Relaxed structures: Au2Bi3

One point defect at a time was put into Au2Bi3: Bi vacancy (6-fold site); H interstitial. The perfect cell has 30 atoms. Its lattice was held, and the atoms relaxed.

A neutral Bi vacancy (6-fold site) in Au2Bi3 (P63/mmc), 30-atom cell, relaxed in r2SCAN:
{"group": "P-62m", "cell": {"a": 8.39, "c": 13.514}, "sites": [["Au", "6i", 0, 0.3518, 0.396], ["Au", "6i", 0, 0.6758, 0.106], ["Bi", "1a", 0, 0, 0], ["Bi", "2c", "1/3", "2/3", 0], ["Bi", "2d", "1/3", "2/3", 0.5], ["Bi", "6i", 0, 0.3427, 0.1773], ["Bi", "6i", 0, 0.6879, 0.3302]]}

A neutral Bi vacancy (6-fold site) in Au2Bi3 (P63/mmc), 30-atom cell, relaxed in PBEsol:
{"group": "P-62m", "cell": {"a": 8.334, "c": 13.33}, "sites": [["Au", "6i", 0, 0.3515, 0.1041], ["Au", "6i", 0, 0.6749, 0.3937], ["Bi", "1b", 0, 0, 0.5], ["Bi", "2c", "1/3", "2/3", 0], ["Bi", "2d", "1/3", "2/3", 0.5], ["Bi", "6i", 0, 0.3422, 0.324], ["Bi", "6i", 0, 0.6877, 0.1683]]}

A neutral H interstitial in Au2Bi3 (P63/mmc), 30-atom cell, relaxed in r2SCAN:
{"group": "Amm2", "cell": {"a": 13.514, "b": 14.532, "c": 8.39}, "sites": [["Au", "4c", 0.1046, 0, 0.3368], ["Au", "4c", 0.3808, 0, 0.6741], ["Au", "8f", 0.1048, 0.1677, 0.8358], ["Au", "8f", 0.394, 0.163, 0.1687], ["Bi", "2a", 0, 0, 0.0066], ["Bi", "2b", 0.5, 0, 0.007], ["Bi", "4c", 0.1668, 0, 0.6722], ["Bi", "4c", 0.3231, 0, 0.3372], ["Bi", "4d", 0, 0.1688, 0.4996], ["Bi", "4e", 0.5, 0.1808, 0.4924], ["Bi", "8f", 0.1729, 0.1659, 0.1684], ["Bi", "8f", 0.326, 0.1694, 0.8358], ["H", "2b", 0.5, 0, 0.5938]]}

A neutral H interstitial in Au2Bi3 (P63/mmc), 30-atom cell, relaxed in PBEsol:
{"group": "Amm2", "cell": {"a": 13.33, "b": 14.435, "c": 8.334}, "sites": [["Au", "4c", 0.1129, 0, 0.3245], ["Au", "4c", 0.3954, 0, 0.6629], ["Au", "8f", 0.1061, 0.1634, 0.8299], ["Au", "8f", 0.395, 0.1675, 0.1637], ["Bi", "2a", 0, 0, 0.9937], ["Bi", "2b", 0.5, 0, 0.9955], ["Bi", "4c", 0.176, 0, 0.6616], ["Bi", "4c", 0.3313, 0, 0.3281], ["Bi", "4d", 0, 0.1788, 0.5022], ["Bi", "4e", 0.5, 0.1675, 0.4981], ["Bi", "8f", 0.1735, 0.1687, 0.1637], ["Bi", "8f", 0.328, 0.166, 0.8309], ["H", "2a", 0, 0, 0.4367]]}
